Relaxed point defects in GaAl3O6 (P-1)

Each is one defect in a periodic cell, named by the atoms that it adds and removes. Nearby atoms may have rearranged, and its site needn't be the most stable one. Unless it was free, the lattice is the bulk crystal's, which may come from another functional.

One Ga vacancy (Al36Ga11O72, charge +3), loosely relaxed in r2SCAN:
119
Lattice="-4.2164 7.3275 5.7724 -11.3399 -0.0012 -0.0014 2.9053 -2.9344 11.5453" pbc="T T T"
Al -6.981 -0.106 1.792
Al -1.42 -0.143 1.806
O -5.974 1.467 1.814
O -11.091 1.736 1.934
O -2.54 1.468 1.984
O -8.676 1.712 1.993
O -7.269 0.079 3.637
O -1.501 -0.002 3.684
O -7.184 2.931 3.742
O -4.021 -0.003 3.775
O -12.818 2.93 3.752
O -9.72 0.014 3.865
Al -2.839 1.462 3.919
O -4.05 2.915 3.862
Al -2.872 4.402 3.914
Al -8.617 1.508 3.965
O -9.737 3 3.991
Al -8.509 4.42 3.988
Ga -5.653 0.014 4.64
Al -5.629 2.929 4.676
Ga -11.33 5.848 4.697
Ga -5.629 5.86 4.74
Ga 0.03 -0.005 4.752
Al -11.317 2.938 4.753
O -8.421 -1.414 5.726
O -5.679 1.512 5.698
O -5.671 4.324 5.741
O -2.729 -1.431 5.758
O -8.422 1.439 5.774
O -2.727 1.404 5.759
O -11.368 1.516 5.772
O -11.379 4.358 5.773
O -8.391 4.446 5.81
O -2.746 4.46 5.76
O -8.418 7.279 5.83
Al -8.502 -0.003 6.741
Al -2.782 -0.013 6.802
Ga -8.46 2.93 6.838
Ga -2.782 2.939 6.789
Al -8.46 5.848 6.835
Al -14.121 5.928 6.778
Al -5.531 -1.467 7.519
Al -5.538 1.456 7.541
Al 0.103 -1.453 7.633
O -10.035 -0.003 7.611
O -6.933 -0.015 7.629
O -4.37 -0.01 7.567
Al -11.235 1.451 7.621
Al -5.539 4.347 7.605
Al -11.242 4.368 7.618
O -10.031 5.827 7.623
O -4.365 5.851 7.576
O -10.061 2.917 7.716
O -4.38 2.901 7.674
O -12.596 5.868 7.742
O -1.267 -0.027 7.78
O -6.872 2.903 7.808
O -1.217 2.931 7.803
O -6.922 5.802 7.764
Al -7.099 -0.042 9.423
O -5.746 -1.41 9.499
O -5.78 1.388 9.489
O -0.098 1.436 9.524
O -11.406 4.42 9.527
O -0.051 -1.447 9.583
O -5.709 4.379 9.552
O -8.259 -1.429 9.689
Al -1.433 -0.011 9.721
O -8.2 1.375 9.715
O -2.592 1.454 9.652
Al -7.066 2.876 9.73
Al -1.436 2.935 9.701
O -8.252 4.337 9.715
O -2.622 4.397 9.678
Al -7.093 5.816 9.697
Al -12.794 5.862 9.66
O -2.648 -1.459 9.776
Al -9.859 4.383 10.449
Al 1.509 -1.461 10.506
Al -4.258 -1.43 10.518
Ga -9.857 1.451 10.5
Ga -4.204 1.488 10.494
Al -4.178 4.405 10.498
O -9.9 5.824 11.445
O -4.366 -2.889 11.526
O 1.486 -2.873 11.547
O -4.439 -0.009 11.548
O -1.294 2.889 11.544
O -9.914 2.981 11.503
O -4.24 2.998 11.542
O -4.236 5.807 11.548
O -9.816 -0.059 11.557
O -1.294 0.048 11.588
O -6.928 2.742 11.612
Ga -1.345 -1.46 12.625
Al -1.347 1.486 12.586
Ga -12.687 4.415 12.552
Ga -6.984 4.361 12.55
Al -7.006 1.476 12.843
O -6.996 -0.688 12.893
Al -9.798 2.966 13.344
Al -9.795 0.083 13.383
Al -4.116 0.082 13.374
O -8.623 1.502 13.404
O -2.914 1.489 13.386
Al -4.093 2.966 13.398
O -8.604 4.401 13.407
O 0.187 1.463 13.522
O -11.097 4.433 13.536
O -2.928 4.418 13.479
O -5.436 1.492 13.592
O -5.436 4.419 13.597
O -9.983 2.919 15.239
O -4.307 2.939 15.314
O -6.803 2.938 15.41
O -1.13 2.947 15.381
Al -11.291 4.422 15.446
Al -5.649 4.421 15.509
O -11.145 4.348 17.233

One Ga vacancy (Al36Ga11O72, charge +2, atomic moments summing to 0.8 μB), loosely relaxed in r2SCAN:
119
Lattice="-4.2164 7.3275 5.7724 -11.3399 -0.0012 -0.0014 2.9053 -2.9344 11.5453" pbc="T T T"
Al -6.995 -0.096 1.788
Al -1.384 -0.112 1.818
O -5.982 1.469 1.798
O -2.543 1.474 1.987
O -11.151 1.729 1.953
O -8.675 1.705 1.998
O -7.27 0.079 3.635
O -1.501 0.006 3.693
O -7.183 2.936 3.745
O -4.02 -0.002 3.771
O -12.831 2.945 3.768
O -9.722 0.013 3.859
Al -8.632 1.518 3.948
Al -2.842 1.465 3.922
O -4.056 2.914 3.86
Al -2.878 4.403 3.917
O -9.737 3.016 3.986
Al -8.514 4.424 3.993
Ga -5.653 0.016 4.633
Al -11.314 2.944 4.747
Al -5.63 2.931 4.677
Ga -11.321 5.844 4.694
Ga -5.621 5.859 4.73
Ga 0.035 0 4.754
O -8.425 -1.413 5.729
O -5.678 1.512 5.695
O -5.665 4.327 5.739
O -2.732 -1.443 5.759
O -8.43 1.441 5.765
O -2.733 1.396 5.762
O -11.362 1.524 5.769
O -11.373 4.36 5.772
O -8.387 4.454 5.818
O -2.754 4.455 5.767
O -8.402 7.285 5.834
Al -8.507 0.002 6.734
Al -2.785 -0.024 6.802
Ga -8.462 2.93 6.832
Ga -2.783 2.928 6.791
Al -14.124 5.881 6.813
Al -8.455 5.856 6.843
Al -5.522 -1.468 7.507
Al -5.533 1.455 7.537
Al 0.106 -1.453 7.628
O -10.034 0 7.613
O -6.936 -0.016 7.625
O -4.371 -0.011 7.567
Al -11.231 1.453 7.619
Al -11.233 4.369 7.615
Al -5.538 4.353 7.603
O -10.034 5.841 7.616
O -4.363 5.857 7.588
O -10.057 2.917 7.72
O -4.383 2.903 7.674
O -12.595 5.863 7.746
O -1.269 -0.032 7.78
O -6.873 2.902 7.806
O -1.215 2.93 7.802
O -6.91 5.815 7.764
Al -7.097 -0.046 9.419
O -5.746 -1.418 9.497
O -5.78 1.384 9.485
O -0.1 1.435 9.522
O -11.401 4.421 9.524
O -0.046 -1.447 9.587
O -5.707 4.378 9.552
O -8.241 -1.439 9.711
Al -1.437 -0.008 9.726
O -8.201 1.369 9.709
O -2.593 1.454 9.652
Al -7.066 2.87 9.731
Al -1.439 2.935 9.702
O -8.247 4.335 9.711
O -2.619 4.397 9.674
Al -7.089 5.817 9.697
Al -12.795 5.864 9.667
O -2.646 -1.458 9.79
Al -9.854 4.384 10.445
Al 1.516 -1.453 10.506
Al -4.258 -1.43 10.518
Ga -9.859 1.451 10.497
Ga -4.204 1.493 10.493
Al -4.172 4.409 10.496
O -9.894 5.826 11.436
O -4.431 -2.894 11.518
O 1.535 -2.871 11.547
O -4.456 -0.006 11.542
O -1.295 2.889 11.546
O -9.907 2.981 11.496
O -4.241 3.003 11.538
O -4.23 5.81 11.544
O -9.815 -0.053 11.556
O -1.294 0.053 11.592
O -6.933 2.713 11.617
Ga -6.984 4.34 12.548
Ga -1.346 -1.453 12.629
Al -1.35 1.488 12.591
Ga -12.697 4.414 12.551
Al -7.01 1.424 12.846
O -7.034 -0.699 12.878
Al -9.791 2.963 13.34
Al -9.784 0.079 13.391
Al -4.13 0.081 13.374
O -8.624 1.505 13.416
O -2.922 1.486 13.379
Al -4.093 2.967 13.396
O -8.603 4.398 13.403
O 0.189 1.464 13.523
O -11.094 4.435 13.517
O -2.931 4.42 13.481
O -5.438 1.497 13.595
O -5.436 4.42 13.597
O -9.982 2.927 15.243
O -4.305 2.943 15.318
O -6.794 2.95 15.425
O -1.12 2.954 15.391
Al -11.287 4.413 15.405
Al -5.648 4.426 15.51
O -11.111 4.336 17.248
